Relaxed point defects in NaSc2AsS2 (R-3m)

Each is one defect in a periodic cell, named by the atoms that it adds and removes. Nearby atoms may have rearranged, and its site needn't be the most stable one. Unless it was free, the lattice is the bulk crystal's, which may come from another functional.

Na in place of one S atom (As8Na9S15Sc16, charge +1), relaxed in r2SCAN:
48
Lattice="-9.4563 3.2758 0 -1.8913 -9.8273 0 3.7825 -2.1838 9.9703" pbc="T T T"
As -1.879 -9.829 0.043
As -7.563 -6.557 0.015
As -3.775 -6.564 0.002
As -9.459 -3.269 0.038
As -5.704 -3.277 0.005
As -1.888 -3.262 0.016
As -7.579 0.02 0.017
Sc -5.652 -7.635 1.636
Sc -3.814 -4.378 1.609
Sc -5.692 -1.102 1.618
Sc -1.894 -7.639 1.67
Sc -7.575 -4.375 1.671
Sc -9.457 -1.072 1.66
Sc -1.901 -1.085 1.659
Sc -7.554 2.195 1.676
S -1.906 -5.37 3.031
S -3.849 -2.213 3.015
S -5.6 1.055 3.027
S -3.757 -8.742 3.147
S -5.686 -5.473 3.071
S -7.588 -2.174 3.07
S -9.481 -5.476 3.177
S 0.007 -2.128 3.154
Na -1.905 -9.841 5.003
Na -5.609 -7.622 5.013
Na -1.862 -7.073 4.99
Na -7.552 -4.369 5.018
Na -3.878 -4.376 4.979
Na 0.042 -4.311 5.009
Na -2.4 -1.379 4.99
Na -5.745 -1.15 4.98
Na -7.051 1.925 4.989
S -7.557 -6.563 6.942
S -3.765 -6.568 6.928
S -0.002 -6.554 6.939
S -5.685 -3.282 6.919
S -1.889 -3.27 6.923
S 1.89 -3.252 6.921
S -3.774 -0.002 6.92
Sc -3.804 -4.365 8.346
Sc 0.065 -10.951 8.405
Sc -5.653 -7.648 8.373
Sc -1.886 -7.588 8.396
Sc 1.897 -7.644 8.361
Sc 0.005 -4.352 8.358
Sc -5.679 -1.096 8.35
Sc -1.939 -1.124 8.393
As 0.005 -2.181 9.967

Na in place of one S atom (As8Na9S15Sc16, charge +3), relaxed in r2SCAN:
48
Lattice="-9.4563 3.2758 0 -1.8913 -9.8273 0 3.7825 -2.1838 9.9703" pbc="T T T"
As -9.458 -3.275 0.026
As -1.901 -3.264 0.003
As -5.699 -3.202 0.031
As -7.634 -0.02 0.047
As -9.385 3.232 0.083
Sc -5.652 -7.623 1.633
Sc -3.813 -4.364 1.618
Sc -1.913 -1.116 1.648
Sc -1.884 -7.623 1.661
Sc -7.568 -4.343 1.673
Sc -9.498 -1.103 1.657
Sc -5.704 -1.075 1.658
Sc -7.519 2.17 1.707
S -1.939 -5.397 3.005
S -3.859 -2.205 2.984
S -5.597 1.062 3.03
S -3.773 -8.738 3.107
S -9.446 -5.454 3.118
S -5.688 -5.458 3.056
S -7.599 -2.169 3.066
S -0.006 -2.18 3.111
Na -1.886 -9.837 4.563
Na -5.551 -7.633 5.002
Na -1.834 -6.969 5.044
Na -7.562 -4.372 5.015
Na -3.911 -4.396 4.967
Na 0.048 -4.271 5.009
Na -2.506 -1.412 5.033
Na -5.787 -1.207 4.992
Na -6.922 1.876 5.078
S -3.744 -6.593 6.936
S -5.683 -3.288 6.915
S -1.884 -3.234 6.939
S 1.88 -3.223 6.944
S -7.573 -6.564 6.972
S -0.016 -6.569 6.963
S -3.747 -0.007 6.957
Sc -3.828 -4.373 8.333
Sc -5.702 -1.125 8.342
Sc -5.623 -7.654 8.376
Sc 1.889 -7.645 8.364
Sc 0.009 -4.316 8.357
Sc 0.224 -11.027 8.528
Sc -1.88 -7.417 8.503
Sc -2.078 -1.201 8.505
As -0.027 -8.754 9.928
As 0.006 -2.143 9.938
As -3.75 -8.753 9.956

Na in place of one S atom (As8Na9S15Sc16, charge +2, atomic moments summing to 0.4 μB), loosely relaxed in r2SCAN:
48
Lattice="-9.4563 3.2758 0 -1.8913 -9.8273 0 3.7825 -2.1838 9.9703" pbc="T T T"
As -7.55 -6.561 0.014
As -9.456 -3.274 0.03
As -5.702 -3.265 0.002
As -1.895 -3.265 0.014
As -7.586 0.007 0.015
As -9.436 3.261 0.048
Sc -5.655 -7.634 1.637
Sc -3.813 -4.372 1.618
Sc -5.699 -1.096 1.635
Sc -1.888 -7.627 1.665
Sc -7.573 -4.358 1.671
Sc -9.467 -1.083 1.651
Sc -1.909 -1.104 1.654
Sc -7.541 2.182 1.682
S -1.917 -5.385 3.016
S -3.852 -2.209 3.001
S -5.611 1.057 3.026
S -3.764 -8.739 3.117
S -9.464 -5.466 3.138
S -5.689 -5.466 3.064
S -7.591 -2.173 3.07
S 0 -2.153 3.126
Na -1.899 -9.819 4.737
Na -5.563 -7.639 5.008
Na -7.576 -4.375 5.017
Na -3.916 -4.394 4.974
Na 0.052 -4.264 5.009
Na -2.457 -1.413 5.04
Na -5.767 -1.183 4.985
Na -1.844 -6.986 5.057
Na -6.974 1.914 5.061
S -3.763 -6.576 6.94
S -5.683 -3.284 6.917
S -1.885 -3.261 6.938
S 1.887 -3.244 6.935
S -3.763 -0.005 6.942
S -7.563 -6.558 6.968
S -0.002 -6.565 6.961
Sc -3.816 -4.367 8.341
Sc -5.689 -1.113 8.347
Sc -5.64 -7.656 8.376
Sc 1.896 -7.643 8.369
Sc -1.882 -7.55 8.43
Sc 0.01 -4.337 8.361
Sc -1.97 -1.141 8.426
Sc 0.109 -10.97 8.451
As -0.005 -8.75 9.961
As 0.003 -2.169 9.966

Na in place of one As atom (As7Na9S16Sc16, charge +4), loosely relaxed in r2SCAN:
48
Lattice="-9.4563 3.2758 0 -1.8913 -9.8273 0 3.7825 -2.1838 9.9703" pbc="T T T"
Sc -5.618 -7.658 1.602
Sc -7.576 -4.378 1.621
Sc -3.845 -4.381 1.619
Sc -5.723 -1.144 1.611
Sc -9.45 -1.033 1.615
Sc -1.867 -7.346 1.842
Sc -2.146 -1.231 1.825
Sc -7.301 2.063 1.831
S -3.689 -8.772 2.937
S 0.008 -2.073 2.929
S -9.519 -5.495 2.955
S -5.682 -5.483 3.018
S -7.601 -2.176 3.023
S -1.889 -5.308 3.123
S -3.909 -2.243 3.117
S -5.555 1.024 3.115
Na -5.62 -7.639 4.905
Na -7.592 -4.388 4.926
Na -5.757 -1.104 4.925
Na -1.789 -7.635 4.996
Na -3.783 -4.365 4.96
Na 0.016 -4.34 4.996
Na -1.941 -1.106 5.015
Na -7.568 2.182 4.96
S -2.035 -9.756 6.806
S -3.632 -6.485 6.802
S -5.678 -3.462 6.799
S 0.046 -6.563 6.912
S -1.876 -3.253 6.913
S -7.579 -6.694 7.03
S 1.969 -3.239 6.994
S -3.895 0.039 7.021
Sc -0.301 -10.787 8.094
Sc -5.388 -7.491 8.098
Sc -5.701 -1.436 8.078
Sc 1.882 -7.724 8.323
Sc -1.831 -7.599 8.319
Sc -3.71 -4.353 8.313
Sc 0.02 -4.358 8.314
Sc -1.958 -1.079 8.334
Na -5.669 1.08 9.803
As -3.877 -8.739 9.948
As -5.718 -5.553 9.949
As -1.889 -5.464 9.947
As 0.043 -8.809 9.955
As 1.944 -5.375 9.953
As 0.093 -2.182 9.957
As -3.832 -2.117 9.955

Na in place of one Sc atom (As8Na9S16Sc15, charge -2), relaxed in r2SCAN:
48
Lattice="-9.4563 3.2758 0 -1.8913 -9.8273 0 3.7825 -2.1838 9.9703" pbc="T T T"
Sc -1.927 -7.659 1.638
Sc -7.53 -4.398 1.629
Sc -3.814 -4.391 1.636
Sc -9.467 -1.096 1.608
Sc -5.662 -1.042 1.643
Sc -1.899 -1.043 1.633
Sc -7.521 2.175 1.642
Na -5.673 -7.641 1.744
S -9.429 -5.461 3.044
S -7.601 -2.186 3.025
S -0.022 -2.205 3.026
S -3.775 -2.147 3.044
S -1.894 -5.457 3.05
S -5.664 -5.277 3.148
S -5.822 1.013 3.149
S -3.624 -8.806 3.154
Na -5.681 -7.639 4.869
Na -1.872 -7.657 4.991
Na -7.556 -4.356 4.97
Na 0.012 -4.363 4.957
Na -3.783 -4.343 4.973
Na -5.692 -1.101 4.969
Na -1.877 -1.091 4.977
Na 1.871 -1.102 4.978
S -1.886 -9.842 6.911
S -7.572 -6.563 6.873
S 0.001 -6.563 6.875
S -3.77 -6.55 6.878
S -5.658 -3.272 6.897
S -1.894 -3.285 6.877
S 1.898 -3.286 6.892
S -3.784 -0.017 6.879
Sc 1.896 -7.652 8.324
Sc -5.664 -7.647 8.298
Sc -3.775 -4.382 8.327
Sc 0.007 -4.366 8.322
Sc -5.674 -1.09 8.328
Sc -0.005 -10.91 8.362
Sc -1.885 -7.664 8.36
Sc -1.871 -1.086 8.357
As -3.828 -8.721 9.917
As 0.046 -8.711 9.93
As -0.006 -2.234 9.924
As -7.559 -8.734 9.956
As -5.662 -5.466 9.954
As -1.889 -5.462 9.958
As 1.894 -5.453 9.957
As -3.785 -2.188 9.951

Sc in place of one S atom (As8Na8S15Sc17, charge +3), relaxed in r2SCAN:
48
Lattice="-9.4563 3.2758 0 -1.8913 -9.8273 0 3.7825 -2.1838 9.9703" pbc="T T T"
As -3.745 -6.609 0.04
As -9.413 -3.298 0.021
As -5.654 -3.29 0.002
As -1.842 -3.281 0.041
As -3.725 -0.01 0.039
As -9.41 3.233 0.05
Sc -7.519 -4.382 1.649
Sc -3.761 -4.396 1.638
Sc -5.677 -7.653 1.653
Sc -1.816 -7.646 1.684
Sc -9.408 -1.108 1.673
Sc -5.654 -1.115 1.655
Sc -1.861 -1.146 1.677
Sc -7.501 2.166 1.659
S -1.858 -5.426 3.042
S -3.796 -2.22 3.024
S -5.667 1.05 3.04
S -9.381 -5.5 3.072
S -5.643 -5.469 3.051
S -7.532 -2.202 3.064
S 0.069 -2.2 3.057
S -3.699 -8.769 3.286
Na -1.912 -1.875 4.838
Na -6.285 -7.347 4.879
Na -1.254 -7.255 4.86
Na -3.83 -4.473 4.967
Na -7.444 -4.281 5.009
Na 0.225 -4.344 5.019
Na -5.655 -1.108 4.967
Na -0.17 -10.857 5.057
Sc -3.72 -8.787 5.803
S -3.744 -6.622 6.839
S -3.713 -0.017 6.838
S -5.623 -3.298 6.93
S 1.937 -3.255 6.943
S -7.615 -6.552 6.997
S 0.088 -6.563 6.99
S -1.836 -3.347 6.982
Sc 1.942 -7.659 8.379
Sc -5.697 -7.632 8.431
Sc -1.772 -7.604 8.436
Sc 0.062 -4.377 8.376
Sc -3.755 -4.33 8.387
Sc -5.698 -1.154 8.367
Sc -1.86 -1.201 8.428
Sc 0.121 -11.004 8.465
As -3.732 -8.763 9.937
As -3.763 -2.191 9.969

Sc in place of one S atom (As8Na8S15Sc17, charge +5), loosely relaxed in r2SCAN:
48
Lattice="-9.4563 3.2758 0 -1.8913 -9.8273 0 3.7825 -2.1838 9.9703" pbc="T T T"
As -7.54 -6.518 0.004
As -9.463 -3.231 0.022
As -1.881 -3.212 0.01
As -11.274 -6.582 0.08
As -7.652 0.013 0.072
Sc -5.638 -7.593 1.628
Sc -3.82 -4.349 1.613
Sc -5.686 -1.043 1.632
Sc -1.953 -1.028 1.609
Sc -1.886 -7.615 1.661
Sc -7.576 -4.324 1.674
Sc -9.518 -1.115 1.692
Sc -7.502 2.228 1.745
S -3.847 -2.178 2.937
S -5.691 -5.429 3.032
S -1.975 -5.428 3.018
S -7.556 -2.143 3.02
S -5.572 1.076 3.022
S -3.768 -8.697 3.06
S -9.464 -5.401 3.085
S -0.014 -2.147 3.34
Na -8.651 -7.318 4.81
Na -2.702 -0.769 4.75
Na -1.954 -7.485 4.929
Na -0.023 -4.945 4.858
Na -3.87 -4.322 4.928
Na -5.798 -1.099 4.94
Na -5.52 -7.489 5.001
Na -7.442 -4.301 5.001
Sc 0.002 -2.02 5.748
S -1.846 -3.112 6.78
S 1.857 -3.114 6.77
S -3.726 -6.529 6.929
S -5.672 -3.202 6.902
S -0.033 -6.578 6.951
S -7.522 -6.514 7.003
S -3.767 0.044 6.996
Sc 1.89 -7.589 8.348
Sc -3.906 -4.377 8.342
Sc -5.603 -7.602 8.375
Sc 0.015 -4.367 8.38
Sc -5.647 -1.117 8.368
Sc 0.272 -10.929 8.546
Sc -1.894 -7.399 8.479
Sc -2.117 -1.085 8.562
As 0.008 -2.103 9.839
As -0.019 -8.705 9.912
As -1.921 -5.337 9.95

Sc in place of one S atom (As8Na8S15Sc17, charge +4, atomic moments summing to 0.4 μB), relaxed in r2SCAN:
48
Lattice="-9.4563 3.2758 0 -1.8913 -9.8273 0 3.7825 -2.1838 9.9703" pbc="T T T"
As -3.755 -6.611 0.022
As -9.415 -3.3 0.016
As -5.657 -3.254 0.019
As -1.844 -3.282 0.033
As -7.573 -0.022 0.021
As -3.729 0.003 0.029
As -9.381 3.218 0.06
Sc -3.761 -4.391 1.64
Sc -5.671 -7.645 1.652
Sc -1.813 -7.641 1.683
Sc -7.53 -4.37 1.663
Sc -1.862 -1.154 1.677
Sc -9.429 -1.113 1.688
Sc -5.659 -1.098 1.677
Sc -7.5 2.167 1.679
S -5.65 -5.46 3.037
S -1.877 -5.426 3.034
S -3.807 -2.218 3.005
S -9.386 -5.498 3.075
S -7.54 -2.197 3.066
S 0.06 -2.196 3.066
S -5.66 1.061 3.051
S -3.708 -8.769 3.268
Na -1.236 -7.205 4.846
Na -1.963 -1.91 4.822
Na -6.283 -7.306 4.87
Na -3.856 -4.48 4.961
Na -7.447 -4.268 5.011
Na 0.217 -4.335 5.025
Na -5.653 -1.117 4.966
Na 1.857 -1.137 4.998
Sc -3.736 -8.779 5.75
S -3.711 -6.642 6.83
S -3.676 -0.034 6.829
S -5.624 -3.306 6.927
S 1.943 -3.248 6.945
S -7.618 -6.57 7
S 0.074 -6.564 7
S -1.837 -3.328 6.99
Sc 1.936 -7.668 8.375
Sc -5.678 -7.636 8.424
Sc 0.066 -4.358 8.374
Sc -3.771 -4.332 8.377
Sc -5.708 -1.17 8.356
Sc 0.183 -11.04 8.506
Sc -1.768 -7.512 8.494
Sc -1.93 -1.245 8.488
As -3.719 -8.77 9.917

Sc in place of one As atom (As7Na8S16Sc17, charge +2, atomic moments summing to 1.6 μB), loosely relaxed in r2SCAN:
48
Lattice="-9.4563 3.2758 0 -1.8913 -9.8273 0 3.7825 -2.1838 9.9703" pbc="T T T"
As -3.779 -6.618 0.008
As -7.601 -6.531 0.01
As -9.447 -3.312 0.012
As -5.655 -3.265 0.014
As -1.877 -3.278 0.009
As -3.782 0.007 0.015
Sc -5.677 -7.643 1.645
Sc -3.794 -4.38 1.634
Sc -9.456 -1.085 1.648
Sc -5.696 -1.093 1.635
Sc -1.884 -7.595 1.734
Sc -7.561 -4.367 1.657
Sc -1.942 -1.119 1.713
Sc -7.514 2.159 1.741
S -3.77 -8.748 3.043
S -9.463 -5.467 3.059
S -5.676 -5.468 3.054
S -1.892 -5.45 3.054
S -7.576 -2.171 3.065
S -3.802 -2.179 3.057
S -0.005 -2.163 3.056
S -5.674 1.09 3.08
Na -5.647 -7.632 4.936
Na -7.596 -4.371 4.946
Na -3.72 -4.342 4.917
Na -5.704 -1.081 4.923
Na -1.815 -7.62 4.956
Na -0.022 -4.384 4.997
Na -1.928 -1.117 4.972
Na -7.575 2.167 4.967
S -2.114 -9.706 6.785
S -3.568 -6.438 6.762
S -5.665 -3.559 6.771
S 0.072 -6.557 6.924
S -1.848 -3.228 6.92
S -7.587 -6.745 7.123
S 2.012 -3.218 7.1
S -3.946 0.066 7.109
Sc -5.72 -1.572 8.132
Sc -0.42 -10.734 8.163
Sc -5.275 -7.415 8.165
Sc -1.826 -7.572 8.331
Sc -3.681 -4.356 8.326
Sc 1.875 -7.745 8.373
Sc 0.032 -4.355 8.365
Sc -1.98 -1.068 8.373
Sc -5.654 1.075 8.989
As -3.839 -2.14 9.968

Sc in place of one As atom (As7Na8S16Sc17, charge +4, atomic moments summing to 1.3 μB), loosely relaxed in r2SCAN:
48
Lattice="-9.4563 3.2758 0 -1.8913 -9.8273 0 3.7825 -2.1838 9.9703" pbc="T T T"
As -3.814 -6.437 0.037
As -5.668 -3.279 0.001
As -1.855 -3.305 -0.001
As -9.538 -3.466 0.053
Sc -5.618 -7.627 1.608
Sc -5.676 -1.123 1.609
Sc -9.401 -1.026 1.645
Sc -7.492 -4.407 1.664
Sc -3.817 -4.347 1.698
Sc -1.97 -1.319 1.728
Sc -7.429 2.141 1.677
Sc -1.552 -7.297 2.155
S -3.495 -8.801 2.671
S -7.547 -2.19 3.011
S 0.071 -2.143 3.002
S -5.579 1.061 3.011
S -5.626 -5.512 3.098
S -3.827 -2.166 3.097
S -9.321 -5.509 3.156
S -1.87 -5.194 3.242
Na -7.424 2.108 4.813
Na -5.681 -1.139 4.936
Na -5.662 -7.685 4.97
Na 0.037 -4.382 4.997
Na -7.531 -4.29 4.976
Na -3.816 -4.33 5.044
Na -1.909 -1.216 4.967
Na -1.875 -7.581 5.107
S -2.164 -9.723 6.717
S 1.895 -3.471 6.778
S 0.023 -6.644 6.916
S -3.769 -6.527 6.881
S -5.686 -3.39 6.934
S -3.846 -0.043 6.93
S -1.875 -3.309 6.956
S -7.682 -6.866 7.306
Sc 1.381 -1.284 7.719
Sc -5.444 -7.698 8.24
Sc -5.687 -1.26 8.238
Sc -1.881 -7.63 8.325
Sc 0.001 -4.466 8.313
Sc -1.976 -1.112 8.312
Sc 1.873 -7.695 8.37
Sc -3.75 -4.39 8.353
Sc 1.161 -10.865 9.935
As 0.229 -2.185 9.892
As -3.767 -8.782 9.964
As -3.789 -2.171 9.962

Sc in place of one As atom (As7Na8S16Sc17, charge +6), loosely relaxed in r2SCAN:
48
Lattice="-9.4563 3.2758 0 -1.8913 -9.8273 0 3.7825 -2.1838 9.9703" pbc="T T T"
As -5.65 -3.269 0.015
As -7.634 0.026 0
As -3.68 0.022 -0.001
Sc -5.654 -7.649 1.671
Sc -7.558 -4.371 1.675
Sc -3.825 -4.374 1.673
Sc -9.455 -1.076 1.679
Sc -5.706 -1.127 1.669
Sc -1.877 -7.447 1.825
Sc -2.067 -1.19 1.83
Sc -7.378 2.094 1.819
S -3.721 -8.763 2.99
S -9.504 -5.495 2.993
S 0.009 -2.12 2.987
S -5.67 -5.47 3.051
S -1.895 -5.378 3.097
S -7.584 -2.171 3.054
S -3.865 -2.214 3.113
S -5.604 1.051 3.12
Na -5.576 -7.616 4.904
Na -7.622 -4.348 4.909
Na -3.724 -4.33 4.942
Na -5.76 -1.111 4.925
Na -7.588 2.184 4.929
Na -1.756 -7.603 4.962
Na -0.032 -4.379 4.993
Na -1.903 -1.165 4.972
S -2.221 -9.655 6.769
S -3.509 -6.41 6.759
S -5.682 -3.645 6.77
S 0.105 -6.545 6.935
S -1.827 -3.207 6.937
S 2.038 -3.192 7.14
S -7.606 -6.797 7.167
S -4.018 0.084 7.194
Sc -0.571 -10.645 8.084
Sc -5.165 -7.364 8.129
Sc -5.711 -1.72 8.095
Sc -1.787 -7.529 8.32
Sc -3.628 -4.349 8.314
Sc 1.862 -7.752 8.387
Sc 0.012 -4.369 8.368
Sc -1.995 -1.078 8.407
Sc -5.73 1.084 8.719
As 0.005 -8.828 9.962
As -3.874 -8.712 9.967
As -5.703 -5.575 9.961
As 1.968 -5.383 9.969

Sc in place of one As atom (As7Na8S16Sc17, charge +3, atomic moments summing to 0.8 μB), loosely relaxed in r2SCAN:
48
Lattice="-9.4563 3.2758 0 -1.8913 -9.8273 0 3.7825 -2.1838 9.9703" pbc="T T T"
As -7.543 -6.595 0.001
As -3.798 -6.502 0.015
As -5.662 -3.284 0
As -9.513 -3.436 0.054
Sc -5.631 -7.643 1.603
Sc -5.664 -1.109 1.604
Sc -9.393 -1.039 1.635
Sc -7.504 2.168 1.63
Sc -7.491 -4.404 1.661
Sc -3.805 -4.362 1.667
Sc -1.929 -1.316 1.706
Sc -1.559 -7.33 2.127
S -3.526 -8.8 2.715
S -7.538 -2.191 3.019
S 0.066 -2.172 3.028
S -5.609 1.073 2.994
S -5.626 -5.517 3.087
S -3.814 -2.18 3.077
S -9.317 -5.503 3.167
S -1.87 -5.224 3.229
Na -7.436 2.099 4.811
Na -5.674 -1.132 4.944
Na -5.671 -7.692 4.969
Na 0.035 -4.38 4.999
Na -7.515 -4.297 4.994
Na -3.827 -4.333 5.037
Na -1.917 -1.201 4.961
Na -1.876 -7.575 5.102
S -2.151 -9.726 6.72
S 1.89 -3.436 6.788
S 0.024 -6.634 6.918
S -3.779 -6.539 6.892
S -3.831 -0.044 6.918
S -5.68 -3.346 6.955
S -1.884 -3.309 6.951
S -7.658 -6.818 7.24
Sc 1.415 -1.238 7.756
Sc -5.48 -7.714 8.268
Sc -1.889 -7.63 8.334
Sc 0.005 -4.455 8.315
Sc -5.686 -1.18 8.293
Sc -1.967 -1.113 8.318
Sc 1.885 -7.693 8.372
Sc -3.768 -4.392 8.356
As 0.202 -2.194 9.897
Sc 1.179 -10.948 9.959
As 1.919 -5.505 9.967
As -3.779 -2.18 9.956

Sc in place of one As atom (As7Na8S16Sc17, charge +5, atomic moments summing to 0.8 μB), loosely relaxed in r2SCAN:
48
Lattice="-9.4563 3.2758 0 -1.8913 -9.8273 0 3.7825 -2.1838 9.9703" pbc="T T T"
As -9.53 -3.468 0.039
As -5.66 -3.277 0.008
As -1.834 -3.262 0
As -3.787 -6.365 0.098
Sc -5.608 -7.607 1.626
Sc -5.69 -1.129 1.613
Sc -7.503 -4.396 1.667
Sc -3.83 -4.322 1.746
Sc -9.404 -1.005 1.653
Sc -2.044 -1.329 1.791
Sc -7.319 2.102 1.765
Sc -1.596 -7.258 2.112
S -3.488 -8.81 2.646
S -7.552 -2.177 3.005
S 0.075 -2.097 2.974
S -9.351 -5.497 3.113
S -5.64 -5.504 3.113
S -3.868 -2.164 3.142
S -5.522 1.044 3.057
S -1.861 -5.175 3.244
Na -9.289 -7.668 4.82
Na -5.69 -1.141 4.925
Na -5.602 -7.693 4.967
Na 0.033 -4.387 4.99
Na -7.554 -4.268 4.955
Na -3.793 -4.344 5.045
Na -1.928 -1.22 4.996
Na -1.843 -7.592 5.079
S -2.182 -9.71 6.714
S 1.905 -3.545 6.752
S 0.03 -6.663 6.924
S -3.719 -6.509 6.865
S -5.68 -3.477 6.891
S -1.854 -3.299 6.963
S -3.875 -0.024 6.971
S -7.727 -6.922 7.372
Sc 1.32 -1.372 7.641
Sc -5.687 -1.392 8.142
Sc -5.397 -7.638 8.199
Sc -1.861 -7.645 8.323
Sc 0.001 -4.488 8.31
Sc -1.985 -1.098 8.314
Sc 1.877 -7.711 8.37
Sc -3.721 -4.39 8.353
Sc 1.028 -10.821 9.903
As 0.264 -2.172 9.888
As -3.785 -8.772 9.966
As -3.803 -2.141 9.965

Sc in place of one Na atom (As8Na7S16Sc17, charge +2), loosely relaxed in r2SCAN:
48
Lattice="-9.4563 3.2758 0 -1.8913 -9.8273 0 3.7825 -2.1838 9.9703" pbc="T T T"
As -1.902 -9.823 0.009
As -5.689 -3.305 -0.001
As -3.777 -0.008 0.01
Sc -5.668 -7.649 1.589
Sc -1.883 -7.611 1.644
Sc -7.596 -4.366 1.637
Sc -3.754 -4.377 1.639
Sc -9.442 -1.073 1.633
Sc -5.667 -1.132 1.629
Sc -1.907 -1.118 1.642
Sc -7.585 2.215 1.639
S -1.877 -5.447 3.045
S -7.557 -2.178 3.042
S -3.789 -2.2 3.042
S 0.006 -2.165 3.045
S -9.471 -5.446 3.053
S -3.876 -8.675 3.2
S -5.67 -5.57 3.201
S -5.571 1.156 3.203
Sc -5.674 -7.642 4.98
Na -1.834 -7.636 4.984
Na 0.007 -4.364 4.978
Na -7.591 -4.314 4.979
Na -3.75 -4.319 4.988
Na -5.708 -1.133 4.978
Na -1.858 -1.146 4.982
Na 1.835 -1.092 4.979
S -7.467 -6.615 6.765
S -3.876 -6.615 6.763
S -3.78 0.103 6.767
S -1.87 -9.844 6.908
S -0.001 -6.571 6.916
S -5.663 -3.262 6.918
S -1.892 -3.287 6.918
S 1.885 -3.29 6.918
Sc -0.007 -10.957 8.322
Sc -1.866 -7.679 8.324
Sc 1.912 -7.617 8.321
Sc -0.006 -4.388 8.329
Sc -3.785 -4.331 8.333
Sc -5.696 -1.088 8.326
Sc -1.855 -1.099 8.324
Sc -5.673 -7.642 8.373
As -3.78 -8.739 9.968
As 0.018 -8.743 9.952
As -5.674 -5.455 9.955
As 1.894 -5.461 9.968
As -3.761 -2.157 9.963

S in place of one As atom (As15Na16S33Sc32, charge +1), relaxed in r2SCAN:
96
Lattice="7.565 -4.3677 -9.9703 0 8.7354 -9.9703 7.565 4.3677 9.9703" pbc="T T T"
S 7.564 2.207 -16.91
S 5.694 5.449 -16.91
S 9.435 5.448 -16.908
Na 5.673 3.276 -14.955
S 7.565 4.366 -13.04
Sc 7.566 0.004 -11.609
Sc 5.679 3.276 -11.613
Sc 9.453 3.277 -11.613
Sc 3.788 6.549 -11.609
Sc 7.565 6.546 -11.613
Sc 11.345 6.549 -11.609
As 5.679 -1.102 -9.971
As 3.782 2.184 -9.971
As 7.565 2.18 -9.966
As 1.887 5.468 -9.97
As 5.672 5.46 -9.967
As 9.46 5.462 -9.968
Sc 7.565 -2.159 -8.334
Sc 5.668 1.097 -8.329
Sc 9.462 1.096 -8.33
Sc 3.784 4.361 -8.329
Sc 7.566 4.368 -8.333
Sc 11.345 4.36 -8.33
Sc 1.909 7.633 -8.337
Sc 5.678 7.644 -8.329
Sc 9.45 7.645 -8.328
Sc 13.218 7.632 -8.335
S 3.782 -0.004 -6.908
S 7.564 -0.017 -6.92
S 11.347 -0.004 -6.907
S 1.888 3.279 -6.907
S 5.672 3.275 -6.907
S 9.458 3.274 -6.907
S 13.241 3.279 -6.908
S 3.766 6.56 -6.92
S 7.564 6.555 -6.907
S 11.363 6.56 -6.922
S 5.669 9.829 -6.908
S 9.459 9.829 -6.907
Na 3.782 -2.184 -4.985
Na 7.566 -2.184 -4.984
Na 1.892 1.092 -4.985
Na 5.671 1.089 -4.986
Na 9.459 1.087 -4.986
Na 0 4.367 -4.985
Na 3.779 4.367 -4.985
Na 7.565 4.368 -4.985
Na 11.351 4.368 -4.986
Na 1.891 7.644 -4.985
Na 5.671 7.648 -4.985
Na 9.46 7.646 -4.986
S 5.672 -1.094 -3.064
S 9.461 -1.095 -3.063
S 3.769 2.174 -3.05
S 7.566 2.179 -3.065
S 11.364 2.174 -3.051
S 1.889 5.456 -3.064
S 5.672 5.46 -3.063
S 9.459 5.459 -3.063
S 13.243 5.455 -3.064
S 3.784 8.738 -3.064
S 11.348 8.738 -3.063
S 7.567 8.752 -3.052
Sc 1.914 1.103 -1.636
Sc 5.681 1.089 -1.643
Sc 9.452 1.09 -1.642
Sc 13.22 1.101 -1.634
Sc 3.784 4.373 -1.641
Sc 7.565 4.366 -1.638
Sc 11.347 4.373 -1.642
Sc 5.669 7.639 -1.641
Sc 9.462 7.638 -1.642
Sc 7.565 10.892 -1.636
S 0.001 0 -0.001
As 3.773 -0.001 0
As 7.565 -0.001 0
As 11.357 -0.001 0
As 1.885 3.263 -0.001
As 5.67 3.273 -0.004
As 9.459 3.275 -0.005
As 3.783 6.551 -0.001
As 7.565 6.554 -0.005
As 5.68 9.838 0.001
Sc 3.785 2.185 1.638
Sc 7.565 2.188 1.642
Sc 11.343 2.186 1.638
Sc 5.678 5.457 1.642
Sc 9.452 5.458 1.642
Sc 7.565 8.731 1.637
S 7.565 4.368 3.069
Na 3.783 2.184 4.985
Na 7.565 2.184 4.984
Na 5.674 5.46 4.984
S 5.696 3.286 6.937
S 9.436 3.286 6.94
S 7.566 6.526 6.94
